Relaxed point defects in MgPt2 (Fd-3m)

Each is one defect in a periodic cell, named by the atoms that it adds and removes. Nearby atoms may have rearranged, and its site needn't be the most stable one. Unless it was free, the lattice is the bulk crystal's, which may come from another functional.

One Pt vacancy (Mg16Pt31), relaxed in r2SCAN:
47
Lattice="-7.4468 7.4468 0 0 -7.4468 -7.4468 -7.4468 0 7.4468" pbc="T T T"
Pt -3.72 -5.585 -5.585
Pt -5.585 -3.72 -5.585
Mg -0.917 -4.655 -4.655
Mg -4.655 -0.917 -4.655
Pt -5.585 -5.585 -3.72
Pt -3.723 -3.723 -3.723
Pt -7.447 0 -3.723
Mg -6.53 -2.792 -2.792
Mg -10.238 0.917 -2.792
Pt -3.727 -1.862 -1.862
Pt -5.58 0.002 -1.864
Pt -7.445 1.867 -1.864
Pt -9.309 3.72 -1.862
Mg -0.953 -0.953 -0.953
Mg -4.641 2.806 -0.971
Mg -4.655 -4.655 -0.917
Mg -8.358 -0.912 -0.912
Pt -7.447 -3.723 0
Pt -5.58 -1.864 0.002
Pt -11.17 0 0
Pt -3.723 0 0
Pt -9.311 1.867 0.002
Pt -1.867 1.864 -0.002
Pt -7.447 3.723 0
Pt -5.583 5.58 -0.002
Mg -10.238 -2.792 0.917
Mg -13.982 0.912 0.912
Mg -6.494 0.953 0.953
Mg -10.252 4.641 0.971
Pt -7.445 -1.864 1.867
Pt -9.311 0.002 1.867
Pt -1.867 -0.002 1.864
Pt -11.128 1.933 1.933
Pt -12.961 3.766 1.933
Pt -7.448 5.58 1.864
Mg -4.641 -0.971 2.806
Mg -8.417 2.806 2.806
Pt -9.309 -1.862 3.72
Pt -7.447 0 3.723
Pt -9.379 5.514 3.681
Pt -12.961 1.933 3.766
Mg -10.252 0.971 4.641
Mg -13.923 4.641 4.641
Pt -9.379 3.681 5.514
Pt -11.212 5.514 5.514
Pt -5.583 -0.002 5.58
Pt -7.448 1.864 5.58
